Relaxed crystal structures

GdAgO3 (Pbcm), relaxed in r2SCAN:
{"group": "Pbcm", "cell": {"a": 3.825, "b": 12.766, "c": 5.573}, "sites": [["Gd", "4d", 0.7609, 0.0783, 0.25], ["Ag", "4d", 0.4328, 0.1718, 0.75], ["O", "8e", 0.2443, 0.0768, 0.9977], ["O", "4c", 0.6991, 0.25, 0]]}

GdAu3O6 (P63mc), relaxed in r2SCAN:
{"group": "P6_3mc", "cell": {"a": 6.79, "c": 7.217}, "sites": [["Gd", "2b", "1/3", "2/3", 0.107], ["Au", "6c", 0.8338, 0.1662, -0.0097], ["O", "6c", 0.1403, 0.8597, 0.0986], ["O", "6c", 0.5252, 0.4748, 0.8767]]}

GdAu3O6 (Pmmn), relaxed in HSE06:
{"group": "Pmmn", "origin": 2, "cell": {"a": 10.334, "b": 6.739, "c": 4.159}, "sites": [["Gd", "2b", 0.25, 0.75, 0.4489], ["Au", "2a", 0.25, 0.25, 0.3281], ["Au", "4c", 0, 0, 0], ["O", "8g", 0.376, 0.4671, 0.3549], ["O", "4f", 0.6014, 0.25, 0.0861]]}

GdFe3O6 (P21/c), relaxed in r2SCAN:
{"group": "P2_1/n", "cell": {"a": 10.772, "b": 9.262, "c": 8.872, "beta": 90.08}, "sites": [["Gd", "4e", 0.6556, 0.7557, 0.396], ["Gd", "4e", 0.6516, 0.7573, 0.7742], ["Fe", "4e", 0.1079, 0.4191, 0.0827], ["Fe", "4e", 0.0982, 0.4042, 0.4179], ["Fe", "4e", 0.1086, 0.4175, 0.7465], ["Fe", "4e", 0.6166, 0.4572, 0.0841], ["Fe", "4e", 0.6225, 0.4224, 0.417], ["Fe", "4e", 0.6094, 0.432, 0.749], ["O", "4e", 0.1582, 0.2096, 0.0877], ["O", "4e", 0.1714, 0.2056, 0.4123], ["O", "4e", 0.1546, 0.2061, 0.7436], ["O", "4e", 0.4794, 0.1125, 0.0862], ["O", "4e", 0.4698, 0.1222, 0.4171], ["O", "4e", 0.4815, 0.1152, 0.7447], ["O", "4e", 0.7885, 0.5131, 0.0866], ["O", "4e", 0.7779, 0.5368, 0.4171], ["O", "4e", 0.7802, 0.5254, 0.7487], ["O", "4e", 0.4302, 0.4211, 0.086], ["O", "4e", 0.4283, 0.4111, 0.4165], ["O", "4e", 0.4294, 0.4212, 0.7445]]}
